Relaxed structures from a DFT study of the gas-phase reaction Si(OCH3)3(CH2CH2CH3) + Si(OH)(CH3)(OSiH3)2 → Si(CH3)(OSiH3)2(OSi(OCH3)2(CH2CH2CH3)) + CH3OH; second reactant: a molecular model of a silanol beside a methyl, surface modeled: a low-k organosilicate

They can include metastable forms and fragments. Learned potentials proposed many of the starting structures.

A free molecule (6 C, 22 H, 5 O and 4 Si atoms, singlet), relaxed in ωB97X-D3(BJ):
37
pbc="F F F"
C 0.675 2.371 2.832
H -0.333 2.097 2.481
H 0.562 2.895 3.795
H 1.092 3.087 2.104
C 1.57 1.141 2.973
H 1.111 0.436 3.685
H 2.537 1.44 3.411
C 1.821 0.415 1.641
H 2.492 -0.447 1.803
H 2.347 1.078 0.933
Si 0.297 -0.214 0.799
O 0.633 -1.307 -0.397
C 1.301 -2.534 -0.169
H 1.175 -3.169 -1.059
H 0.883 -3.063 0.705
H 2.38 -2.372 -0.005
O -0.633 -0.886 1.962
C -1.94 -1.387 1.734
H -2.475 -1.417 2.696
H -2.504 -0.748 1.034
H -1.901 -2.408 1.319
O -0.521 0.936 -0.024
Si -1.083 0.919 -1.563
C -2.1 2.427 -1.851
H -1.505 3.335 -1.673
H -2.967 2.443 -1.173
H -2.471 2.452 -2.887
O 0.168 0.879 -2.608
Si 1.734 0.416 -2.736
H 2.331 1.196 -3.85
H 1.859 -1.028 -3.048
H 2.485 0.723 -1.492
O -2.004 -0.413 -1.787
Si -1.785 -1.962 -2.277
H -0.526 -2.124 -3.043
H -2.932 -2.324 -3.149
H -1.776 -2.886 -1.115

The reactants' complex (7 C, 26 H, 6 O and 4 Si atoms, singlet), relaxed in ωB97X-D3(BJ):
43
pbc="F F F"
C 1.334 2.119 1.525
H 1.85 2.973 1.06
H 1.028 2.43 2.538
H 0.422 1.928 0.939
C 2.244 0.892 1.578
H 3.191 1.165 2.075
H 2.515 0.606 0.549
C 1.629 -0.317 2.304
H 1.362 -0.047 3.342
H 2.374 -1.126 2.4
Si 0.136 -1.063 1.5
O 0.285 -1.26 -0.115
C 1.402 -1.873 -0.74
H 1.357 -1.647 -1.814
H 1.379 -2.966 -0.597
H 2.353 -1.481 -0.34
O -0.146 -2.478 2.275
C -1.203 -3.339 1.876
H -2.182 -2.837 1.958
H -1.199 -4.221 2.534
H -1.073 -3.672 0.832
O -1.216 -0.115 1.553
C -1.784 0.321 2.779
H -1.199 1.151 3.208
H -2.807 0.674 2.582
H -1.828 -0.502 3.512
C -1.397 2.173 -3.464
H -0.895 1.965 -4.422
H -2.483 2.097 -3.621
H -1.17 3.211 -3.171
Si -0.84 0.985 -2.16
O -1.628 1.358 -0.786
H -1.512 0.805 0.008
O -1.145 -0.548 -2.641
Si -1.95 -1.858 -2.087
H -1.036 -3.025 -1.99
H -3.015 -2.198 -3.069
H -2.588 -1.613 -0.77
O 0.79 1.11 -1.98
Si 1.895 2.285 -2.232
H 3.158 1.899 -1.552
H 1.429 3.589 -1.689
H 2.163 2.449 -3.686
